Relaxed structures: VSi2 on BeTe(110)

The contact is strained to fit the semiconductor's face, in one or more orientations, and the learned potential PET-MAD chose the terminations. DFT then relaxed each cell, with the semiconductor's middle held.

A periodic cell with two interfaces (Be46Si80Te52V42), relaxed in r2SCAN:
220
Lattice="-8.0047 0 0 -4.0024 -11.3204 0 3.9923 4.6772 43.3459" pbc="T T T"
Be -10.006 -8.49 0
Be -6.004 -8.49 0
Te -8.005 -7.075 0
Te -4.002 -7.075 0
Be -6.003 -2.83 0
Be -2.001 -2.83 0
Te -8.005 -1.415 0
Te -4.002 -1.415 0
Te -10.006 -9.905 2.001
Te -6.004 -9.905 2.001
Be -8.005 -5.66 2.001
Be -4.002 -5.66 2.001
Te -6.003 -4.245 2.001
Te -2.001 -4.245 2.001
Be -4.002 0 2.001
Be 0 0 2.001
Be -10.006 -8.49 4.002
Be -6.003 -8.49 4.002
Te -8.005 -7.075 4.002
Te -4.002 -7.075 4.002
Be -6.003 -2.83 4.002
Be -2.001 -2.83 4.002
Te -8.005 -1.415 4.002
Te -4.002 -1.415 4.002
Te -10.006 -9.905 6.003
Te -6.003 -9.905 6.003
Be -8.005 -5.66 6.003
Be -4.002 -5.66 6.003
Te -6.003 -4.245 6.003
Te -2.001 -4.245 6.003
Be -4.002 0 6.003
Be 0 0 6.003
Be -10.013 -8.507 8.032
Be -5.999 -8.512 8.039
Te -8.003 -7.077 8.012
Te -4.006 -7.077 7.957
Be -5.991 -2.795 8.005
Be -2.004 -2.835 8.005
Te -8.005 -1.415 7.999
Te -3.996 -1.405 7.964
Be -0.003 0.268 9.72
Be -8.049 -5.495 9.841
Be -3.936 -5.537 9.815
Be -4.009 0.17 9.82
Te -10.008 -9.805 10.098
Te -6.008 -9.811 10.105
Te -5.984 -4.218 10.063
Te -2.006 -4.136 10.052
Te -3.951 -1.454 11.695
Te -3.952 -6.982 11.761
Te -7.978 -6.761 12.113
Te 0.037 -1.442 12.052
Be -5.808 -2.91 12.227
Si -5.239 -4.276 14.135
Si -5.265 -8.841 14.23
Si -2.672 -8.83 14.248
V -3.955 -6.495 14.204
V -7.981 -4.246 14.237
Si -2.665 -4.233 14.173
V -3.972 -1.933 14.209
Si -2.657 0.41 14.234
Si -5.229 0.457 14.224
V -7.95 -8.709 14.339
Si -9.425 -6.453 14.264
Si -6.501 -6.516 14.269
Si -1.397 -1.947 14.254
Si -6.518 -1.792 14.331
V 0.047 0.319 14.333
Si -9.322 -8.696 16.339
V -7.957 -6.481 16.289
Si -6.611 -4.222 16.254
V -3.977 -4.19 16.34
Si -1.311 -4.167 16.283
V 0.029 -1.909 16.294
Si -6.601 0.32 16.338
Si -1.32 0.368 16.346
Si -6.594 -8.756 16.35
V -3.958 -8.713 16.407
Si -2.654 -6.481 16.379
Si -5.271 -6.443 16.378
Si -5.261 -1.916 16.388
Si -2.659 -1.946 16.355
V -3.965 0.324 16.401
Si -8.655 -7.583 18.439
Si -7.26 -5.319 18.408
V -1.951 -5.312 18.441
V -5.973 -3.073 18.432
Si -3.252 -3.07 18.445
Si -0.665 -3.064 18.413
Si -7.272 -0.797 18.437
V -5.962 -7.589 18.461
Si -3.25 -7.585 18.473
Si -4.668 -5.316 18.453
Si -4.673 -0.796 18.472
V -1.965 -0.797 18.453
V -5.963 1.469 18.45
Si -3.25 1.483 18.46
Si -0.676 1.455 18.463
Si -1.308 -6.483 20.541
Si -6.619 -6.417 20.541
V -7.965 -4.188 20.535
Si -5.316 -4.211 20.543
Si -2.611 -4.165 20.54
Si -1.307 -1.958 20.543
Si -6.613 -1.896 20.544
V -7.966 -8.715 20.561
Si -5.313 -8.745 20.559
Si -2.607 -8.692 20.561
V -3.962 -6.453 20.555
V -3.963 -1.928 20.554
Si -5.312 0.314 20.561
V 0.044 0.334 20.562
Si -2.613 0.364 20.556
V -3.963 -8.715 22.647
V -7.967 -6.457 22.638
Si -2.611 -6.482 22.642
Si -5.316 -6.43 22.643
Si -6.618 -4.213 22.634
V -3.961 -4.184 22.629
Si -1.311 -4.164 22.629
Si -2.611 -1.946 22.648
V 0.043 -1.92 22.639
Si -9.312 -8.693 22.664
Si -6.619 -8.748 22.66
Si -5.31 -1.883 22.653
Si -6.61 0.325 22.66
V -3.962 0.342 22.653
Si -1.31 0.369 22.654
Si -3.248 -7.596 24.739
Si -7.249 -5.337 24.729
Si -4.672 -5.302 24.731
V -1.96 -5.318 24.741
V -5.969 -3.053 24.734
Si -3.27 -3.052 24.748
Si -0.673 -3.052 24.711
Si -8.666 -7.582 24.762
V -5.956 -7.588 24.758
Si -4.669 -0.774 24.786
V -1.969 -0.778 24.756
Si 0.737 -0.774 24.752
V -5.957 1.465 24.79
Si -3.252 1.459 24.78
Si -0.667 1.47 24.765
V -3.966 -6.448 26.789
V -7.964 -4.182 26.769
Si -5.333 -4.215 26.843
Si -2.603 -4.17 26.846
Si -1.251 -1.957 26.797
Si -6.641 -1.903 26.817
Si -1.331 -6.468 26.857
Si -6.608 -6.406 26.854
V -3.974 -1.956 26.893
V 0.043 0.339 26.906
Si -2.606 0.371 26.916
V -3.974 2.624 26.877
Si -1.293 2.576 26.873
Si 1.345 2.637 26.869
Si -5.308 0.319 26.955
V -3.956 -4.196 28.842
V -7.977 -6.41 28.879
Si -1.236 -4.274 28.945
Si -5.423 -1.975 28.921
Si -2.486 -2.022 28.88
V 0.047 -1.931 28.932
Si -2.596 2.748 28.918
Si -2.68 -6.357 28.966
Si -5.252 -6.333 28.973
Si -6.686 -4.268 28.971
V -3.917 0.273 29.011
V -0.013 2.629 28.987
Si -5.389 2.682 28.954
Si -1.282 0.186 29.072
Si 1.383 0.285 29.166
Be -5.074 1.333 30.861
V -2.212 1.443 30.91
Te -3.912 -1.965 31.08
V -0.032 0.423 31.234
Te -7.934 -7.745 31.343
Te -0.106 -2.293 31.5
Te -0.137 3.065 31.583
Te -2.069 -5.15 33.237
Te -6.003 -5.119 33.239
Te -5.915 0.511 33.251
Be -4.001 -1.004 33.434
Te -2.033 0.448 33.424
Be -4.047 -6.515 33.479
Be -8.033 -6.402 33.486
Be 0.049 -0.929 33.476
Be -6.012 -3.863 35.299
Be -2.024 -3.866 35.284
Te -4.008 3.299 35.329
Te -4.019 -2.433 35.352
Te -0.003 -2.406 35.366
Be -2.009 1.91 35.405
Be 2.007 1.898 35.351
Te -0.005 3.268 35.366
Be -8.015 -6.643 37.342
Be -4.012 -6.643 37.342
Te -6.014 -5.228 37.342
Te -2.011 -5.228 37.342
Be -4.012 -0.983 37.342
Be -0.01 -0.983 37.342
Te -2.011 0.432 37.342
Te 1.991 0.432 37.342
Be -6.014 -3.813 39.343
Be -2.011 -3.813 39.343
Te -4.012 -2.398 39.343
Te -0.01 -2.398 39.343
Be -2.011 1.847 39.343
Be 1.991 1.847 39.343
Te -4.012 3.262 39.343
Te -0.01 3.262 39.343
Be -8.015 -6.643 41.345
Be -4.012 -6.643 41.345
Te -6.014 -5.228 41.345
Te -2.011 -5.228 41.345
Be -4.012 -0.983 41.345
Be -0.01 -0.983 41.345
Te -2.011 0.432 41.345
Te 1.991 0.432 41.345

A periodic cell with two interfaces (Be46Si61Te52V33), relaxed in r2SCAN:
192
Lattice="8.0047 0 0 0 11.3204 0 2.8505 1.8783 41.044" pbc="T T T"
Be 2.001 2.83 0
Be 6.003 2.83 0
Te 0 4.245 0
Te 4.002 4.245 0
Be 2.001 8.49 0
Be 6.003 8.49 0
Te 0 9.905 0
Te 4.002 9.905 0
Te 2.001 1.415 2.001
Te 6.003 1.415 2.001
Be 4.002 5.66 2.001
Be 8.005 5.66 2.001
Te 2.001 7.075 2.001
Te 6.003 7.075 2.001
Be 4.002 11.32 2.001
Be 8.005 11.32 2.001
Be 2.001 2.83 4.002
Be 6.003 2.83 4.002
Te 4.002 4.245 4.002
Te 8.005 4.245 4.002
Be 2.001 8.49 4.002
Be 6.003 8.49 4.002
Te 4.002 9.905 4.002
Te 8.005 9.905 4.002
Te 2.001 1.415 6.003
Te 6.003 1.415 6.003
Be 4.002 5.66 6.003
Be 8.005 5.66 6.003
Te 2.001 7.075 6.003
Te 6.003 7.075 6.003
Be 4.002 11.32 6.003
Be 8.005 11.32 6.003
Te 4.006 4.226 8.001
Te 8.008 4.223 7.997
Te 4.006 9.885 7.999
Te 8.011 9.884 7.996
Be 2.004 2.801 8.062
Be 6.005 2.807 8.051
Be 2.006 8.462 8.056
Be 6.011 8.466 8.051
Be 4.019 6.034 9.543
Be 8.013 6.039 9.525
Be 4.002 11.702 9.528
Be 8.011 11.692 9.531
Te 6.01 1.502 10.133
Te 2.011 7.156 10.141
Te 6.02 7.174 10.138
Te 2.001 1.501 10.155
Te 1.857 9.642 13.59
Te 6.668 10.358 13.587
Te 4.265 2.589 13.654
Te 4.229 6.074 13.651
Si 1.439 2.415 14.771
Si 7.086 6.254 14.77
Si 4.259 9.997 14.833
V 8.048 8.492 15.336
V 8.478 11.503 15.338
V 5.335 0.808 15.413
V 5.718 4.103 15.362
V 2.791 4.565 15.366
V 3.183 7.866 15.412
Si 8.259 4.335 15.976
Si 5.621 8.084 16.018
Si 2.898 11.909 16.021
Si 7.147 2.162 16.479
Si 1.37 6.508 16.475
Si 4.062 2.707 16.68
Si 4.452 5.965 16.678
Si 1.778 9.755 16.68
Si 6.74 10.238 16.68
V 1.614 2.461 17.32
V 6.902 6.209 17.313
V 4.26 9.996 17.309
Si 5.378 0.899 17.919
Si 5.836 3.982 17.906
Si 2.679 4.689 17.909
Si 3.137 7.775 17.916
Si 8.035 8.421 17.906
Si 8.488 11.568 17.912
Si 8.26 4.337 18.517
Si 5.594 8.112 18.551
Si 2.922 11.878 18.556
V 7.17 2.142 19.204
V 4.037 2.755 19.241
V 4.478 5.919 19.242
V 1.351 6.529 19.204
V 1.813 9.681 19.234
V 6.702 10.307 19.235
Si 1.594 2.457 19.902
Si 6.923 6.215 19.893
Si 4.259 9.996 19.899
Si 5.797 4.05 20.543
Si 2.719 4.626 20.549
Si 3.125 7.817 20.549
Si 8.053 8.39 20.541
Si 8.463 11.595 20.551
Si 5.398 12.174 20.55
V 8.26 4.332 21.166
V 5.596 8.113 21.168
V 2.923 11.882 21.174
Si 7.171 2.112 21.81
Si 4.026 2.796 21.811
Si 4.492 5.885 21.812
Si 9.356 6.556 21.807
Si 1.822 9.65 21.803
Si 6.685 10.332 21.814
Si 1.589 2.45 22.445
Si 6.926 6.223 22.427
Si 4.258 9.995 22.435
V 5.829 4.041 23.125
V 2.706 4.644 23.149
V 3.144 7.795 23.139
V 8.021 8.401 23.123
V 8.474 11.568 23.138
V 5.381 12.201 23.134
Si 2.927 11.882 23.71
Si 8.266 4.338 23.763
Si 5.58 8.113 23.789
Si 4.071 2.745 24.448
Si 1.79 9.69 24.428
Si 7.115 2.161 24.467
Si 4.459 5.939 24.468
Si 9.407 6.503 24.464
Si 6.73 10.293 24.464
V 6.935 6.225 24.993
V 4.271 10.014 25.035
V 9.573 2.44 25.07
Si 5.833 4.039 25.748
Si 8.021 8.427 25.726
Si 2.7 4.687 25.828
Si 3.165 7.746 25.801
Si 8.506 11.535 25.793
Si 5.36 12.231 25.803
Si 2.937 11.878 26.135
Si 8.203 4.459 26.247
Si 5.688 7.981 26.29
V 3.957 2.759 26.926
V 1.917 9.653 26.902
V 7.187 2.218 27.021
V 6.684 10.261 27.028
V 4.536 5.874 27.076
V 9.319 6.588 27.071
Si 9.569 2.856 27.507
Si 4.315 9.493 27.462
Si 8.18 8.748 28.263
Si 5.633 3.702 28.353
Be 7.963 4.013 28.717
Te 6.877 6.309 28.794
Te 3.098 11.996 28.871
Te 2.902 6.133 29.156
Be 5.138 10.592 29.199
Te 7.148 11.879 29.167
Te 4.9 3.28 31.047
Te 8.814 3.346 31.012
Be 2.871 7.605 31.046
Te 8.839 8.915 31.015
Be 2.835 1.972 31.055
Be 6.847 7.536 31.08
Te 4.886 9.016 31.053
Be 6.87 1.888 31.227
Be 4.853 4.725 33.046
Be 8.864 4.741 33.035
Te 2.867 6.147 33.039
Te 6.844 6.116 33.044
Be 8.848 10.363 33.029
Te 2.838 11.794 33
Be 4.847 10.374 33.062
Te 6.858 11.747 33.108
Be 2.851 1.878 35.041
Be 6.853 1.878 35.041
Te 4.852 3.293 35.041
Te 8.854 3.293 35.041
Be 2.851 7.539 35.041
Be 6.853 7.539 35.041
Te 4.852 8.954 35.041
Te 8.854 8.954 35.041
Be 4.852 4.708 37.042
Be 8.854 4.708 37.042
Te 2.851 6.123 37.042
Te 6.853 6.123 37.042
Be 4.852 10.369 37.042
Be 8.854 10.369 37.042
Te 2.851 11.784 37.042
Te 6.853 11.784 37.042
Be 2.851 1.878 39.043
Be 6.853 1.878 39.043
Te 4.852 3.293 39.043
Te 8.854 3.293 39.043
Be 2.851 7.539 39.043
Be 6.853 7.539 39.043
Te 4.852 8.954 39.043
Te 8.854 8.954 39.043
